Relaxed structures: Im-3m Mo(110) on P63/mmc Lu(0001)

8 cells of Mo(110) on 5 of Lu(0001), with [001] along [1-100]; the film is strained by −1.8% and −3.7% in the plane and +1.9% along its normal. The learned potential PET-MAD placed the film on the substrate, for up to three pairs of terminations. DFT then relaxed up to 6 Å on each side of the interface, with the rest of the substrate held and the rest of the film rigid, and the same atoms of each slab alone.

The interface (Lu25Mo48), relaxed in r2SCAN+rVV10:
73
Lattice="0 6.0619 0 -8.7496 -3.0309 0 0 0 38.4" pbc="T T F"
Lu -7.003 -2.031 6.906
Lu -5.253 1 6.906
Lu -1.753 1 6.906
Lu -3.503 4.031 6.906
Lu -0.003 4.031 6.906
Lu -5.252 -1.01 9.532
Lu -7.002 2.021 9.532
Lu -3.503 2.021 9.532
Lu -0.003 2.021 9.532
Lu -1.752 5.052 9.532
Lu -7 -2.021 12.245
Lu -5.25 1.01 12.245
Lu -1.75 1.01 12.245
Lu -3.5 4.041 12.245
Lu 0 4.041 12.245
Lu -5.245 -1.031 14.923
Lu -6.987 2 14.918
Lu -3.482 1.999 14.942
Lu -1.738 5.031 14.944
Lu -8.737 -1.042 14.958
Lu -6.966 -2.065 17.743
Lu -5.249 1.018 17.714
Lu -3.537 4.157 17.739
Lu -1.762 0.963 17.788
Lu -8.721 1.15 17.759
Mo -8.494 -2.776 20.246
Mo -1.883 4.81 20.217
Mo -6.222 -1.192 20.316
Mo -4.034 0.224 20.265
Mo -6.347 1.826 20.267
Mo -4.137 3.23 20.323
Mo -8.442 0.212 20.378
Mo -1.919 1.814 20.418
Mo -4.081 -1.246 22.544
Mo -6.264 0.252 22.549
Mo -8.467 1.785 22.546
Mo -6.286 3.285 22.55
Mo -8.455 -1.246 22.566
Mo -1.905 0.253 22.56
Mo -4.109 1.79 22.552
Mo -1.909 3.29 22.565
Mo -8.467 -2.774 24.829
Mo -6.275 -1.25 24.823
Mo -8.463 0.258 24.822
Mo -4.088 0.256 24.826
Mo -6.283 1.78 24.823
Mo -1.905 1.778 24.822
Mo -4.093 3.287 24.823
Mo -1.902 4.811 24.829
Mo -8.465 -1.255 27.086
Mo -4.091 -1.255 27.086
Mo -6.278 0.26 27.086
Mo -1.903 0.26 27.086
Mo -8.465 1.776 27.086
Mo -4.091 1.776 27.086
Mo -6.278 3.291 27.086
Mo -1.903 3.291 27.086
Mo -8.465 -2.774 29.35
Mo -6.277 -1.258 29.35
Mo -8.465 0.257 29.35
Mo -4.09 0.257 29.35
Mo -6.277 1.773 29.35
Mo -1.903 1.773 29.35
Mo -4.09 3.288 29.35
Mo -1.903 4.804 29.35
Mo -8.466 -1.258 31.547
Mo -4.091 -1.258 31.547
Mo -6.279 0.258 31.547
Mo -1.904 0.258 31.547
Mo -8.466 1.774 31.547
Mo -4.091 1.774 31.547
Mo -6.279 3.289 31.547
Mo -1.904 3.289 31.547

The strained slab of Im-3m Mo(110) alone (Mo48), relaxed in r2SCAN+rVV10:
48
Lattice="0 6.0619 0 -8.7496 -3.0309 0 0 0 25.6" pbc="T T F"
Mo -8.464 -2.775 7.203
Mo -6.275 -1.261 7.204
Mo -8.463 0.255 7.203
Mo -4.088 0.256 7.203
Mo -6.277 1.77 7.203
Mo -1.901 1.771 7.203
Mo -4.089 3.286 7.203
Mo -1.901 4.801 7.203
Mo -8.463 -1.259 9.388
Mo -4.088 -1.259 9.387
Mo -6.276 0.257 9.387
Mo -1.901 0.256 9.387
Mo -8.463 1.772 9.387
Mo -4.089 1.772 9.387
Mo -6.276 3.287 9.387
Mo -1.901 3.288 9.388
Mo -8.463 -2.774 11.665
Mo -6.276 -1.258 11.665
Mo -8.463 0.257 11.665
Mo -4.089 0.257 11.665
Mo -6.276 1.772 11.665
Mo -1.901 1.773 11.665
Mo -4.089 3.288 11.665
Mo -1.901 4.804 11.665
Mo -8.463 -1.258 13.927
Mo -4.089 -1.258 13.927
Mo -6.276 0.258 13.927
Mo -1.901 0.258 13.927
Mo -8.463 1.773 13.927
Mo -4.089 1.773 13.927
Mo -6.276 3.289 13.927
Mo -1.901 3.289 13.927
Mo -8.463 -2.776 16.191
Mo -6.275 -1.261 16.191
Mo -8.463 0.254 16.191
Mo -4.088 0.254 16.191
Mo -6.275 1.77 16.191
Mo -1.901 1.77 16.191
Mo -4.088 3.285 16.191
Mo -1.901 4.801 16.191
Mo -8.464 -1.26 18.389
Mo -4.09 -1.26 18.389
Mo -6.277 0.255 18.389
Mo -1.902 0.255 18.389
Mo -8.464 1.771 18.389
Mo -4.09 1.771 18.389
Mo -6.277 3.286 18.389
Mo -1.902 3.286 18.389
